Cs2RbHg12As9 (Cmmm)

This crystal was derived from CsMg4As3 (P4/mmm; itself a constructed crystal) by replacing 33.3% of the Cs by Rb in an ordered pattern, then replacing Mg by Hg.

How was it computed?
The geometry is from PBEsol (VASP, 450 eV cutoff) under symmetry constraints.

Computing times, on virtual CPUs of a shared Intel Xeon server
Method | k-points | One run
PBEsol (VASP) | 5×5×3 | 2.5 min on 12 CPUs
r2SCAN (VASP) | 5×5×3 | 5.5 min on 12 CPUs
HSE06 (VASP) | 3×3×2 | 67 min on 16 CPUs
One run is the wall time to compute the 24-atom cell from scratch, at fixed geometry with those k-points, plus any analysis of its bands, orbitals and charges, which differs between methods.

The cell's proportions changed by 26% as it relaxed. A machine-learned potential finds that this structure, once disturbed, distorts and gains at least 31 meV per atom. The density of states is a broadened average over interpolated bands, and can be 20% or more from the value at the Fermi level itself.

Where are the atoms?
Orthorhombic, Cmmm (No. 65), with a = 6.749 Å, b = 20.388 Å, c = 9.112 Å
Hg 16r (0.249, 0.0827, 0.325), 8m (1/4, 1/4, 0.329)
As 2d (0, 0, 1/2), 4j (0, 0.3351, 1/2), 4l (0, 1/2, 0.168), 8n (0, 0.1664, 0.173)
Rb 2a (0, 0, 0)
Cs 4i (0, 0.3324, 0)

What does the calculation predict?
Property | PBEsol
Formation energy (eV/atom) | −0.020
Volume per atom (Å³) | 26.12
Density of states within 0.4 eV of E_F (states/eV per atom) | 0.36

It has no band gap in PBEsol. The machine-learned potential PET-MAD-S 1.6 has no result, as it relaxes the crystal to another structure.